Relaxed structures from a DFT study of interstitial C near the interface of SiO2 on the polar faces of 4H-SiC

They can include metastable forms and reference structures, such as a clean host or a free molecule. Learned potentials proposed many of the starting structures, and made any amorphous part.

A periodic cell (C183H16O126Si240, charge -1, net moment 1 μB), relaxed in HSE06:
565
Lattice="10.6704 11.089 0 -11.524 11.089 0 -0.8096 0.6209 25.9901" pbc="T T T"
C 4.054 4.633 0.51
C 3.63 15.724 0.512
C 3.164 7.625 0.637
C 2.737 18.715 0.635
C 0.967 5.301 0.735
C -4.944 6.865 0.712
C 6.151 6.862 0.712
C -2.825 9.032 0.716
C 8.269 9.031 0.711
C -3.563 12.138 0.744
C 7.535 12.135 0.743
C -6.593 12.722 0.66
C 4.505 12.724 0.66
C 0.541 16.39 0.734
C 1.884 2.381 0.775
C -1.085 3.053 0.805
C -1.914 6.07 0.815
C 0.181 8.292 0.816
C -5.795 9.819 0.793
C 5.302 9.818 0.793
C -8.783 10.561 0.774
C 2.315 10.563 0.772
C -0.675 11.204 0.781
C 10.421 11.201 0.783
C 1.458 13.471 0.773
C -1.513 14.142 0.803
C -4.495 14.98 0.79
C 6.604 14.981 0.786
C -2.342 17.157 0.816
C -0.247 19.379 0.815
Si 2.749 5.852 1.181
Si -7.9 13.987 1.246
Si 3.198 13.988 1.245
Si 2.322 16.942 1.181
Si -6.225 8.088 1.341
Si 4.872 8.087 1.342
Si -4.065 10.329 1.283
Si 7.031 10.327 1.284
Si -5.792 16.218 1.302
Si 5.307 16.22 1.301
Si 0.605 3.581 1.4
Si -2.362 4.323 1.4
Si -0.228 6.587 1.447
Si -3.245 7.323 1.359
Si 1.893 8.821 1.356
Si -1.117 9.502 1.391
Si -7.066 11.044 1.375
Si 4.032 11.045 1.374
Si -10.067 11.752 1.396
Si 1.031 11.753 1.395
Si -4.93 13.266 1.364
Si 6.169 13.266 1.36
Si 0.178 14.669 1.399
Si -2.79 15.41 1.403
Si -0.656 17.674 1.447
Si -3.674 18.41 1.358
Si 1.465 19.908 1.355
Si -1.546 20.588 1.389
Si -1.893 12.456 1.512
Si 9.204 12.455 1.511
C 2.75 5.844 3.13
C 2.323 16.935 3.128
C -3.222 7.323 3.238
C -6.221 8.075 3.221
C 4.876 8.074 3.223
C 1.905 8.808 3.239
C -4.063 10.316 3.198
C 7.033 10.314 3.197
C -7.063 11.038 3.25
C 4.034 11.039 3.248
C -4.931 13.243 3.246
C 6.168 13.243 3.241
C -7.904 13.989 3.17
C 3.193 13.99 3.167
C -5.798 16.202 3.2
C 5.3 16.204 3.198
C -3.65 18.409 3.238
C 1.477 19.896 3.239
C 0.62 3.611 3.273
C -2.361 4.362 3.268
C -0.22 6.575 3.296
C -1.097 9.524 3.268
C -10.056 11.759 3.27
C 1.042 11.76 3.27
C -1.922 12.48 3.343
C 9.176 12.479 3.34
C 0.191 14.7 3.272
C -2.79 15.448 3.272
C -0.649 17.662 3.297
C -1.526 20.61 3.266
Si 2.342 4.129 3.829
Si 4.447 6.343 3.829
Si -4.506 8.575 3.839
Si 6.59 8.573 3.841
Si 4.882 14.48 3.845
Si 1.913 15.219 3.826
Si 4.02 17.433 3.827
Si 0.211 1.898 3.928
Si -0.651 4.848 3.897
Si -3.66 5.599 3.858
Si 1.498 7.075 3.858
Si -1.515 7.808 3.895
Si -7.492 9.309 3.871
Si 3.606 9.31 3.873
Si 0.62 10.029 3.89
Si -2.371 10.753 3.908
Si 8.725 10.752 3.905
Si -5.353 11.52 3.869
Si 5.744 11.521 3.866
Si -8.339 12.27 3.864
Si 2.758 12.271 3.864
Si -0.216 12.987 3.931
Si -3.226 13.724 3.899
Si 7.873 13.726 3.892
Si -6.215 14.479 3.851
Si -1.08 15.935 3.9
Si -4.089 16.686 3.861
Si 1.069 18.163 3.857
Si -1.945 18.894 3.895
Si 0.19 21.117 3.887
C 2.346 4.13 5.736
C -3.654 5.602 5.744
C 4.454 6.345 5.728
C 1.498 7.078 5.749
C -4.507 8.571 5.734
C 6.59 8.568 5.736
C -6.21 14.473 5.747
C 4.887 14.477 5.738
C 1.916 15.222 5.73
C -4.082 16.687 5.749
C 4.026 17.438 5.726
C 1.067 18.166 5.748
C 0.203 1.901 5.797
C -0.65 4.855 5.77
C -1.51 7.813 5.772
C -7.49 9.308 5.76
C 3.61 9.308 5.762
C 0.625 10.034 5.78
C -2.371 10.758 5.783
C 8.725 10.758 5.779
C -5.353 11.509 5.757
C 5.745 11.511 5.752
C -8.339 12.266 5.762
C 2.76 12.267 5.76
C -0.223 12.989 5.801
C -3.226 13.724 5.775
C 7.875 13.727 5.764
C -1.081 15.941 5.775
C -1.941 18.899 5.774
C 0.195 21.122 5.776
Si 0.643 3.633 6.382
Si -2.366 4.367 6.369
Si 2.765 5.848 6.388
Si -0.211 6.585 6.373
Si -3.231 7.334 6.362
Si -6.212 8.072 6.371
Si 4.885 8.068 6.373
Si -9.189 8.802 6.391
Si 1.912 8.802 6.397
Si -1.082 9.536 6.405
Si -4.079 10.281 6.399
Si 7.016 10.282 6.395
Si -7.059 11.03 6.393
Si 4.039 11.031 6.396
Si -10.041 11.761 6.406
Si 1.061 11.762 6.413
Si -1.941 12.487 6.393
Si 9.154 12.488 6.384
Si -4.937 13.23 6.381
Si 6.165 13.234 6.369
Si -7.909 13.985 6.391
Si 3.186 13.991 6.383
Si 0.217 14.721 6.387
Si -2.795 15.453 6.378
Si -5.794 16.204 6.366
Si 5.303 16.207 6.358
Si 2.336 16.938 6.385
Si -0.642 17.67 6.375
Si -3.661 18.42 6.367
Si -1.513 20.623 6.401
C -2.358 4.368 8.239
C -5.369 5.124 8.234
C -0.204 6.591 8.244
C -3.231 7.344 8.232
C 6.167 13.23 8.237
C -5.796 16.205 8.246
C -0.637 17.676 8.247
C -3.663 18.426 8.239
C 0.649 3.634 8.255
C 2.764 5.846 8.282
C -6.208 8.072 8.26
C 4.887 8.063 8.261
C -9.188 8.803 8.277
C 1.915 8.802 8.282
C -1.078 9.543 8.283
C -4.078 10.285 8.285
C 7.019 10.285 8.278
C -7.059 11.026 8.284
C 4.041 11.03 8.286
C -10.042 11.764 8.29
C 1.062 11.765 8.297
C -1.941 12.485 8.259
C 9.154 12.485 8.251
C -4.94 13.22 8.259
C -7.907 13.978 8.285
C 3.187 13.991 8.268
C 0.224 14.722 8.26
C -2.79 15.451 8.251
C 2.334 16.939 8.277
C -1.51 20.629 8.28
Si -1.053 3.111 8.843
Si -1.928 6.126 8.816
Si -4.529 14.951 8.839
Si 6.572 14.962 8.821
Si -2.36 17.21 8.828
Si 1.057 5.351 8.912
Si -4.928 6.841 8.884
Si -7.905 7.573 8.915
Si 3.192 7.571 8.928
Si 0.207 8.31 8.909
Si -2.79 9.055 8.906
Si -5.783 9.79 8.921
Si 5.316 9.781 8.917
Si -8.762 10.528 8.915
Si 2.338 10.526 8.932
Si -11.759 11.271 8.906
Si -0.653 11.273 8.918
Si -3.644 12.011 8.916
Si 7.449 12.014 8.908
Si -6.637 12.744 8.94
Si 4.468 12.77 8.913
Si -9.611 13.494 8.924
Si 1.495 13.497 8.934
Si -1.477 14.2 8.853
Si -7.487 15.701 8.922
Si 3.611 15.706 8.919
Si 0.63 16.44 8.915
Si -5.362 17.926 8.899
Si -0.226 19.394 8.902
Si -3.226 20.14 8.903
C -1.041 3.098 10.699
C -1.928 6.136 10.655
C -1.464 14.188 10.708
C -4.538 14.938 10.685
C 6.571 14.965 10.662
C -2.362 17.216 10.672
C 1.053 5.343 10.815
C -4.924 6.846 10.774
C -7.9 7.579 10.814
C 3.194 7.561 10.832
C 0.205 8.303 10.793
C -2.787 9.057 10.797
C -5.781 9.791 10.821
C 5.318 9.773 10.801
C -8.765 10.53 10.799
C 2.342 10.522 10.82
C -11.763 11.278 10.793
C -0.651 11.284 10.802
C -3.64 12.015 10.817
C 7.454 12.02 10.812
C 4.479 12.794 10.796
C -9.614 13.501 10.825
C 1.498 13.508 10.834
C -7.483 15.696 10.825
C 3.616 15.713 10.819
C 0.628 16.437 10.82
C -5.364 17.922 10.796
C -0.229 19.388 10.787
C -3.225 20.138 10.792
C -6.639 12.74 10.863
Si -2.356 4.372 11.075
Si -2.786 15.447 11.091
Si -1.511 1.431 11.446
Si -5.321 5.109 11.379
Si -0.256 6.569 11.387
Si -3.206 7.312 11.379
Si -9.197 8.806 11.414
Si -1.063 9.556 11.409
Si -4.068 10.285 11.438
Si 7.016 10.283 11.429
Si 4.062 11.061 11.408
Si -10.051 11.767 11.404
Si 1.07 11.777 11.436
Si -1.929 12.517 11.449
Si -4.912 13.251 11.447
Si 6.19 13.286 11.42
Si -5.751 16.181 11.395
Si -0.683 17.654 11.397
Si -3.646 18.394 11.391
Si -1.51 20.634 11.391
Si 0.603 3.623 11.452
Si 2.763 5.837 11.462
Si -6.191 8.069 11.458
Si 4.887 8.067 11.493
Si 1.91 8.79 11.457
Si -7.07 11.001 11.477
Si -7.92 13.988 11.497
Si 3.191 13.998 11.526
Si 0.187 14.711 11.466
Si 2.341 16.943 11.453
C -2.339 4.365 12.794
C -2.785 15.432 12.813
C 4.166 11.352 13.177
C -5.268 5.112 13.254
C -0.308 6.515 13.276
C -3.186 7.284 13.27
C 1.83 8.699 13.326
C -9.218 8.808 13.284
C -1.051 9.572 13.28
C -4.068 10.28 13.325
C 7.026 10.284 13.315
C -10.047 11.767 13.26
C 1.054 11.789 13.277
C 6.255 13.357 13.339
C -5.702 16.143 13.276
C -0.716 17.627 13.295
C -3.635 18.365 13.284
C -1.505 20.648 13.258
C -1.513 1.457 13.419
C 0.561 3.619 13.4
C 2.774 5.822 13.365
C 4.9 8.005 13.447
C -6.174 8.066 13.396
C -7.072 10.979 13.399
C -1.952 12.543 13.406
C -4.897 13.253 13.374
C 0.137 14.719 13.416
C 2.349 16.979 13.351
C -7.938 13.993 13.453
C 3.154 14.082 13.482
Si -2.719 2.917 13.846
Si -0.901 4.8 13.829
Si -3.448 5.453 13.773
Si -1.489 7.826 13.833
Si -1.327 15.881 13.842
Si -3.886 16.525 13.792
Si -1.937 18.906 13.839
Si 4.549 6.241 13.942
Si -6.544 6.311 13.907
Si 1.371 6.996 13.912
Si -4.426 8.529 13.95
Si -10.48 10.048 13.876
Si 0.68 10.067 13.915
Si -2.353 10.776 13.925
Si 8.728 10.774 13.917
Si 5.819 11.633 13.881
Si -3.165 13.968 13.862
Si 4.926 14.534 13.944
Si 0.991 18.177 13.888
Si 0.221 1.87 13.985
Si 2.245 4.163 14.038
Si 6.638 8.537 13.967
Si -7.539 9.218 14.024
Si -5.346 11.51 13.965
Si -8.362 12.227 13.955
Si -0.223 12.957 13.995
Si -6.17 14.475 13.956
Si 1.824 15.311 14.043
Si 2.735 12.277 14.065
Si 3.437 8.906 14.28
C 3.536 10.641 14.309
C -2.365 4.423 15.112
C -2.805 15.492 15.127
H 0.83 18.264 15.335
H 1.184 6.956 15.362
O -6.312 6.174 15.537
O -1.548 7.938 15.466
O -10.426 10.21 15.523
O 8.736 10.513 15.549
O 5.706 11.633 15.505
O -1.992 19.035 15.47
O 0.421 1.649 15.647
O 4.737 6.049 15.575
O -4.099 8.554 15.582
O 6.983 8.563 15.594
O -7.769 8.945 15.642
O 0.766 10.278 15.552
O -2.363 10.506 15.558
O -5.459 11.513 15.586
O -8.574 12.113 15.586
O -6.01 14.642 15.591
O 5.126 14.743 15.577
O 1.522 15.632 15.648
O 1.986 4.401 15.662
O 2.3 12.599 15.672
O -0.2 12.693 15.66
O 3.136 8.33 15.769
Si -2.602 8.993 16.114
Si -3.043 20.095 16.115
H -2.383 4.458 16.198
Si -9.998 11.628 16.212
Si 1.052 11.742 16.24
H -2.82 15.527 16.212
Si -6.385 15.897 16.537
Si 4.756 16.014 16.5
H -0.708 1.744 17.094
Si -8.021 8.248 17.099
Si 5.752 11.807 17.089
H -1.223 12.769 17.05
Si 1.963 16.236 17.082
O 2.008 17.85 17.095
Si 2.339 4.922 17.158
Si -5.319 11.819 17.151
Si 2.921 7.994 17.316
O -4.097 12.852 17.343
O 2.284 6.511 17.406
O 7.002 12.785 17.368
O -7.677 15.494 17.425
O 3.443 15.663 17.375
O -4.838 5.295 17.644
O -2.339 8.922 17.684
O 5.915 10.321 17.741
O 4.43 12.528 17.706
O -5.314 16.295 17.674
O -2.782 20.038 17.684
O -6.564 8.176 17.779
O -9.874 11.491 17.816
O 1.214 11.473 17.832
O -6.653 12.534 17.752
O -5.05 10.395 17.888
O -1.088 1.514 17.951
O 4.39 8.076 17.98
O -1.533 12.639 17.96
O 1.933 8.985 18.126
O -9.01 9.103 18.055
O 1.438 4.251 18.318
O 1.08 15.696 18.327
Si -2.941 13.243 18.398
Si 8.168 13.205 18.388
O -2.4 3.742 18.48
O -2.844 14.866 18.521
Si -5.521 9.037 18.641
Si 5.506 9.03 18.636
O -2.141 6.449 18.705
O -2.604 17.57 18.727
Si -2.701 7.958 18.922
Si -9.613 10.318 18.934
Si 1.433 10.294 18.938
Si -3.164 19.082 18.922
O -4.312 8.041 19.026
O -4.775 19.151 18.997
Si 4.106 13.295 19.097
Si -5.218 5.018 19.231
Si -6.953 13.24 19.183
O 2.552 13.7 19.257
Si -5.684 16.079 19.273
O -8.515 13.558 19.422
O 5.052 14.554 19.362
Si -2.398 5.031 19.46
O -6.056 14.525 19.478
Si -2.862 16.16 19.494
Si 1.453 14.805 19.638
Si 1.852 3.539 19.717
H -6.261 5.908 19.736
O 0.031 10.068 19.696
H -6.744 16.966 19.744
O -0.351 21.108 19.661
O 7.754 12.53 19.799
O -3.368 12.555 19.8
O -6.234 9.471 20.013
O 4.925 9.592 20.021
O -3.869 5.188 20.117
O 2.516 10.613 20.128
O -4.337 16.313 20.142
O -8.566 10.636 20.156
O 0.094 14.108 20.177
O -2.509 19.709 20.247
O 0.518 2.846 20.313
O -2.049 8.565 20.256
O -6.476 12.159 20.272
O 4.504 12.258 20.262
O -1.286 4.787 20.602
Si -7.017 10.702 20.675
Si 4.049 10.771 20.658
O -1.77 15.929 20.657
Si -1.037 9.678 20.831
Si -1.441 20.778 20.807
O 2.369 4.599 20.865
O 2.008 15.737 20.876
Si -0.54 3.547 21.332
O -1.906 10.943 21.34
O 9.258 10.98 21.33
Si -2.867 12.247 21.294
Si 8.23 12.234 21.301
Si -0.949 14.681 21.286
O -1.969 13.527 21.74
O -1.625 2.46 21.794
O 1.048 6.678 21.762
O 0.628 17.777 21.763
O -0.254 8.999 22.079
O -0.679 20.085 22.058
Si 1.627 5.218 22.172
O -6.572 10.64 22.234
O 4.47 10.705 22.224
O -4.189 12.038 22.227
O 6.899 11.988 22.207
Si 1.227 16.324 22.172
O 0.374 4.213 22.515
O -0.018 15.301 22.482
Si 0.195 7.621 22.763
Si -0.232 18.716 22.76
Si -5.483 11.515 23.073
Si 5.597 11.517 23.069
O -1.125 6.779 23.222
O -1.549 17.873 23.224
O 2.529 5.465 23.496
O 2.102 16.577 23.511
O -6.327 12.638 23.84
O 4.801 12.66 23.858
O 1.153 7.907 24.043
O 0.721 19.014 24.041
O -2.272 4.462 24.134
O -2.696 15.551 24.129
O -7.393 14.785 24.247
O 3.693 14.79 24.244
O -6.029 6 24.324
O -7.166 8.191 24.286
O 3.931 8.191 24.287
O -4.425 8.251 24.304
O 6.14 10.633 24.297
O -4.932 10.657 24.313
O -1.774 13.122 24.343
O -6.462 17.087 24.32
O -4.849 19.33 24.305
O -1.324 2.04 24.355
O -8.721 10.123 24.352
O 2.367 10.115 24.351
O -2.387 10.379 24.364
O -11.105 11.24 24.358
O -0.004 11.258 24.354
O -8.912 12.68 24.391
O 2.201 12.672 24.385
O -2.831 21.482 24.358
Si -1.507 5.874 24.495
Si -1.932 16.963 24.494
Si -7.852 16.257 24.611
Si 3.248 16.264 24.617
Si -5.785 7.52 24.837
Si 5.311 7.516 24.837
Si -8.662 8.568 24.777
Si 2.434 8.562 24.778
Si 7.303 9.676 24.849
Si -7.452 13.289 24.768
Si 3.652 13.295 24.768
Si -3.784 9.676 24.855
Si -9.605 11.325 24.924
Si 1.495 11.326 24.922
Si -1.469 11.632 24.911
Si 9.628 11.631 24.914
Si -2.297 3.123 25.075
Si -2.733 14.213 25.072
O -0.1 5.665 25.314
O -0.525 16.755 25.313
O -2.54 6.769 25.373
O -4.086 13.239 25.359
O 7.028 13.227 25.358
O -2.966 17.853 25.375
H 0.991 3.011 25.671
H -0.649 8.869 25.712
H 4.462 10.45 25.691
H -6.635 10.452 25.691
H 0.565 14.1 25.669
H -5.274 15.587 25.686
H 5.826 15.59 25.682
H -1.076 19.954 25.711
